Relaxed structures from a DFT study of F on O's site in a stack of amorphous HfO2 between Ru(0001) electrodes

They can include metastable forms and reference structures, such as a clean host or a free molecule. Learned potentials proposed many of the starting structures, and made any amorphous part.

A periodic cell (FHf43O85Ru75), relaxed in r2SCAN:
204
Lattice="9.7515 0 0 0.3751 9.7442 0 0.8912 0.2495 27.3937" pbc="T T T"
Ru 2.999 3.531 0.011
Ru 5.757 4.215 0.02
Ru 9.079 7.445 0.038
Ru 1.935 8.169 0.015
Ru 9.468 0.376 0.052
Ru 2.314 1.01 0.052
Ru 7.577 2.334 0.052
Ru 0.405 2.88 0.133
Ru 8.312 4.85 0.074
Ru 6.449 1.202 2.048
Ru 4.577 3.155 2.048
Ru 2.705 5.124 2.011
Ru 5.32 5.781 2.011
Ru 0.832 7.041 2.042
Ru 3.466 7.699 2.015
Ru 6.092 8.356 2.009
Ru 3.834 0.546 2.06
Ru 9.075 1.843 2.143
Ru 7.208 3.787 2.148
Ru 9.838 4.459 2.135
Ru 7.943 6.4 2.052
Ru 8.697 8.995 2.076
Ru 1.59 9.646 2.071
Ru 1.95 2.496 2.165
Ru 9.454 0.326 4.247
Ru 2.343 0.98 4.233
Ru 4.968 1.629 4.212
Ru 7.575 2.271 4.242
Ru 0.452 2.934 4.248
Ru 3.077 3.627 4.202
Ru 5.697 4.279 4.188
Ru 8.335 4.909 4.214
Ru 1.226 5.557 4.216
Ru 3.838 6.2 4.195
Ru 6.442 6.856 4.205
Ru 9.094 7.502 4.216
Ru 1.966 8.145 4.219
Ru 4.591 8.793 4.209
Ru 7.198 9.439 4.216
Ru 4.583 3.176 6.289
Ru 7.192 3.815 6.339
Ru 2.722 5.132 6.337
Ru 7.951 6.414 6.308
Ru 3.827 0.551 6.38
Ru 6.463 1.225 6.392
Ru 9.08 1.841 6.378
Ru 1.963 2.524 6.355
Ru 9.827 4.458 6.36
Ru 5.329 5.763 6.37
Ru 0.823 7.073 6.37
Ru 3.461 7.713 6.356
Ru 6.057 8.382 6.372
Ru 8.688 9.015 6.405
Ru 1.573 9.671 6.383
Ru 3.107 3.649 8.344
Ru 4.969 1.74 8.387
Ru 0.421 2.926 8.439
Ru 5.694 4.231 8.404
Ru 8.357 4.917 8.361
Ru 1.197 5.544 8.403
Ru 6.506 6.901 8.415
Ru 9.072 7.416 8.407
Ru 1.963 8.151 8.401
Ru 9.436 0.263 8.515
Ru 2.384 1.066 8.481
Ru 7.629 2.343 8.465
Ru 3.843 6.177 8.544
Ru 4.529 8.801 8.459
Ru 7.116 9.524 8.469
O 9.149 2.51 10.334
O 7.453 7.122 10.286
O 2.562 1.535 10.547
O 6.446 0.169 10.57
O 9.603 9.748 10.709
F 1.312 5.352 10.803
O 3.764 5.927 10.781
Hf 9.146 4.333 11.019
Hf 2.156 7.338 10.978
Hf 3.066 3.515 11.09
Hf 5.801 6.153 11.116
Hf 4.529 0.279 11.181
Hf 8.173 8.586 11.492
Hf 0.794 1.236 11.59
O 7.201 4.688 11.618
O 4.628 2.292 11.665
O 9.998 7.385 11.736
O 2.492 9.185 11.778
O 1.178 3.252 11.946
O 5.598 8.069 11.906
O 3.501 4.136 12.968
O 9.304 4.732 13.079
O 2.382 7.01 13.142
O 7.988 6.956 13.148
O 5.449 5.894 13.178
O 4.358 0.314 13.299
O 9.228 1.665 13.285
O 7.626 9.398 13.37
O 2.024 1.466 13.568
Hf 10.067 6.641 13.673
Hf 4.526 2.473 13.781
Hf 7.313 4.758 13.753
Hf 2.862 9.161 13.829
O 6.379 3.029 13.864
Hf 6.248 7.855 13.92
Hf 0.769 2.994 14.267
Hf 3.629 5.789 14.322
O 10.456 8.694 14.393
O 1.557 5.019 14.541
O 4.323 7.854 14.668
Hf 8.406 0.559 14.792
O 6.785 6.12 15.218
O 8.72 3.871 15.307
O 4.325 4.179 15.299
O 4.34 1.565 15.675
O 9.568 6.579 15.769
O 2.686 9.478 15.849
O 9.894 1.533 15.912
O 6.48 8.637 15.865
O 7.312 1.514 16.199
O 1.934 3.104 16.154
O 2.59 6.733 16.164
Hf 1.136 8.305 16.531
O 8.881 8.91 16.474
Hf 4.683 9.411 16.471
Hf 1.298 5.095 16.619
Hf 7.664 7.05 16.744
Hf 4.027 3.141 16.969
Hf 7.955 3.334 17.072
Hf 1.006 1.901 17.747
O 5.932 3.54 17.72
O 5.3 6.465 17.68
O 3.04 4.742 17.801
Hf 7.465 0.249 17.939
O 9.95 3.881 17.914
O 7.871 5.333 17.861
O 5.49 0.625 17.975
O 0.984 6.64 18.058
O 3.84 8.72 18.109
O 3.011 1.785 18.24
O 1.067 9.604 18.164
Hf 3.333 6.759 18.364
O 8.517 1.935 18.472
O 7.497 8.077 18.503
Hf 6.025 5.183 18.997
Hf 4.336 0.782 19.664
Hf 9.599 5.504 19.689
O 4.294 6.007 20.049
O 2.435 7.565 20.031
O 8.617 9.743 20.058
O 7.358 6.129 20.23
Hf 1.029 9.006 20.213
O 1.554 4.826 20.297
O 10.399 1.551 20.437
O 8.487 3.927 20.368
O 9.517 7.422 20.444
O 5.537 8.735 20.38
O 6.138 1.434 20.63
O 5.659 4.055 20.665
Hf 7.463 8.098 20.697
Hf 8.351 1.985 20.818
O 3.209 9.724 20.788
O 3.604 2.467 20.874
Hf 3.207 4.546 21.311
Hf 4.019 7.762 21.376
Hf 7.045 5.025 21.988
Hf 2.009 1.433 22.078
Hf 5.33 2.43 22.23
O 5.904 6.85 22.17
O 1.233 9.269 22.227
O 2.947 6.239 22.426
O 7.318 3.023 22.464
O 8.894 5.665 22.498
O 2.004 3.437 22.704
O 7.71 8.59 22.731
O 8.88 1.28 22.76
O 4.756 4.246 22.932
O 3.977 1.16 22.999
O 4.081 8.343 23.357
Hf 9.424 9.107 23.585
O 6.947 5.34 24.1
O 10.376 7.409 24.096
Hf 6.176 7.471 24.124
O 1.718 1.28 24.167
Hf 2.646 6.908 24.303
Hf 7.987 2.226 24.381
O 5.983 2.369 24.441
Hf 9.129 5.796 24.444
O 9.356 3.678 24.497
Hf 1.641 3.256 24.725
Hf 3.549 0.244 24.755
Hf 5.326 4.3 24.954
O 4.598 6.313 25.045
O 1.598 5.337 25.062
O 8.449 0.423 25.194
O 7.935 7.384 25.175
O 3.55 3.492 25.326
O 5.687 9.101 25.251
O 2.631 8.595 25.4
Ru 2.008 5.721 27.339
Ru 4.71 6.399 27.296
Ru 7.428 7.078 27.295
Ru 5.506 9.061 27.338
Ru 8.159 9.739 27.336
Ru 5.869 1.923 27.372

A periodic cell (Hf43O86Ru75), relaxed in r2SCAN:
204
Lattice="9.7515 0 0 0.3751 9.7442 0 0.8912 0.2495 27.3937" pbc="T T T"
Ru 9.526 0.329 0.03
Ru 2.377 0.975 0.034
Ru 7.634 2.3 0.033
Ru 5.827 4.178 0.005
Ru 8.369 4.824 0.033
Ru 9.135 7.403 0.025
Ru 1.983 8.128 -0.001
Ru 0.461 2.838 0.114
Ru 3.891 0.498 2.036
Ru 6.506 1.156 2.026
Ru 4.634 3.11 2.022
Ru 2.767 5.081 1.988
Ru 5.38 5.734 1.99
Ru 8.002 6.352 2.036
Ru 0.89 6.998 2.028
Ru 3.524 7.657 2
Ru 6.149 8.31 1.986
Ru 9.137 1.788 2.125
Ru 2.013 2.453 2.135
Ru 7.273 3.747 2.13
Ru 9.895 4.419 2.109
Ru 8.757 8.951 2.057
Ru 1.648 9.605 2.055
Ru 9.517 0.277 4.221
Ru 2.404 0.936 4.21
Ru 5.021 1.584 4.173
Ru 7.639 2.221 4.196
Ru 0.522 2.886 4.21
Ru 3.15 3.572 4.177
Ru 5.749 4.221 4.161
Ru 8.399 4.86 4.191
Ru 1.288 5.513 4.194
Ru 3.892 6.15 4.169
Ru 6.509 6.805 4.178
Ru 9.147 7.445 4.196
Ru 2.021 8.094 4.203
Ru 4.652 8.74 4.175
Ru 7.262 9.383 4.185
Ru 6.52 1.172 6.329
Ru 2.026 2.457 6.338
Ru 4.653 3.089 6.295
Ru 7.252 3.742 6.285
Ru 9.896 4.409 6.317
Ru 2.761 5.063 6.308
Ru 5.399 5.711 6.327
Ru 8.018 6.342 6.337
Ru 3.514 7.664 6.332
Ru 6.126 8.304 6.34
Ru 3.882 0.499 6.368
Ru 9.135 1.797 6.363
Ru 0.889 7.017 6.367
Ru 8.75 8.946 6.363
Ru 1.635 9.604 6.38
Ru 3.204 3.576 8.315
Ru 8.384 4.797 8.321
Ru 5.058 1.608 8.391
Ru 7.618 2.293 8.376
Ru 0.595 2.873 8.361
Ru 5.738 4.186 8.362
Ru 3.889 6.157 8.39
Ru 6.561 6.83 8.441
Ru 9.167 7.41 8.392
Ru 2.026 8.088 8.434
Ru 4.577 8.707 8.409
Ru 7.162 9.433 8.41
Ru 9.47 0.225 8.482
Ru 2.391 0.977 8.47
Ru 1.232 5.509 8.458
O 4.348 4.524 10.001
O 1.56 2.233 10.194
O 8.588 3.436 10.325
O 6.168 0.369 10.441
O 7.298 6.969 10.454
O 1.088 5.329 10.653
O 9.091 0.208 10.767
Hf 8.67 5.469 10.935
Hf 5.337 6.1 11.091
Hf 1.767 7.289 11.143
Hf 4.189 0.134 11.161
Hf 2.641 3.85 11.241
Hf 7.896 8.814 11.245
Hf 9.613 2.072 11.3
O 3.86 2.083 11.563
O 6.771 4.805 11.654
O 3.346 6.132 11.695
O 9.45 7.348 11.825
O 5.572 8.085 11.779
O 2.702 9.075 11.772
O 1.004 3.352 12.383
O 8.855 5.09 12.959
O 3.353 4.029 13.115
O 4.479 0.239 13.294
O 9.069 1.738 13.339
O 1.756 7.129 13.319
O 7.631 9.207 13.273
O 5.37 6.007 13.356
Hf 4.267 2.262 13.663
O 6.127 2.891 13.665
Hf 6.968 4.651 13.702
Hf 5.897 8.048 13.819
O 2.129 1.503 13.89
Hf 2.481 9.202 13.854
Hf 9.665 6.606 14.009
Hf 3.346 5.874 14.155
O 3.961 7.868 14.304
Hf 0.772 2.923 14.39
O 10.236 8.848 14.528
O 1.238 5.019 14.636
O 7.446 6.722 14.591
Hf 8.276 0.567 14.785
O 8.36 3.92 15.189
O 4.303 4.576 15.404
O 4.305 1.734 15.67
O 6.065 8.634 15.831
O 2.605 9.47 15.942
O 9.776 1.608 15.959
O 9.545 6.62 16.057
O 2.542 6.786 16.126
O 7.224 1.52 16.22
O 1.94 3.181 16.222
O 8.681 8.938 16.471
Hf 4.533 9.688 16.612
Hf 7.354 7.145 16.742
Hf 1.009 8.335 16.651
Hf 1.288 5.195 16.759
Hf 4.012 3.347 16.904
Hf 7.91 3.376 17.043
O 7.666 5.359 17.626
O 5.368 6.553 17.57
Hf 0.975 1.977 17.764
O 5.877 3.543 17.774
O 9.857 3.893 17.815
O 3.038 4.835 17.917
Hf 7.475 0.313 17.991
O 5.514 0.683 18.042
O 1.158 6.835 18.142
O 3.037 1.785 18.185
O 0.963 9.682 18.214
O 3.851 8.821 18.259
Hf 3.304 6.877 18.392
O 8.5 1.981 18.51
O 7.481 8.109 18.517
Hf 6.035 5.239 18.944
Hf 4.329 0.852 19.691
O 4.361 6.14 20.004
O 2.418 7.588 20.143
O 8.606 9.772 20.089
O 7.378 6.157 20.219
O 8.4 3.947 20.336
Hf 1.047 9.076 20.274
O 1.67 4.754 20.379
Hf 9.659 5.525 20.416
O 10.403 1.609 20.5
O 5.553 8.833 20.451
O 5.582 4.135 20.648
O 9.518 7.539 20.648
O 6.173 1.495 20.675
Hf 7.444 8.134 20.712
Hf 8.333 1.997 20.834
O 3.203 9.777 20.808
O 3.662 2.47 20.925
Hf 3.396 4.568 21.308
Hf 4.036 7.824 21.4
Hf 6.961 5.02 21.965
Hf 2.053 1.489 22.113
O 5.925 6.88 22.166
Hf 5.381 2.391 22.312
O 1.277 9.34 22.285
O 9.003 5.529 22.362
O 3.057 6.225 22.434
O 7.359 3.057 22.476
O 8.802 1.214 22.768
O 2.155 3.475 22.753
O 7.715 8.568 22.763
O 4.92 4.271 22.937
O 4.021 1.145 23.052
O 4.097 8.346 23.382
Hf 9.455 9.067 23.608
O 10.431 7.311 23.922
O 7.066 5.394 24.053
Hf 6.264 7.51 24.122
O 1.756 1.312 24.188
Hf 2.72 6.882 24.307
Hf 8.073 2.218 24.409
O 9.45 3.673 24.414
O 6.07 2.372 24.468
Hf 9.206 5.776 24.465
Hf 1.735 3.274 24.767
Hf 3.91 9.958 24.788
Hf 5.456 4.333 24.991
O 4.683 6.317 25.029
O 1.643 5.351 25.097
O 8.059 7.415 25.14
O 8.556 0.403 25.223
O 5.728 9.116 25.235
O 3.66 3.567 25.293
O 2.569 8.576 25.379
Ru 5.922 1.877 27.344
Ru 2.07 5.69 27.332
Ru 4.772 6.374 27.277
Ru 7.488 7.043 27.279
Ru 5.559 9.023 27.318
Ru 8.218 9.702 27.325
Ru 3.944 3.748 27.378
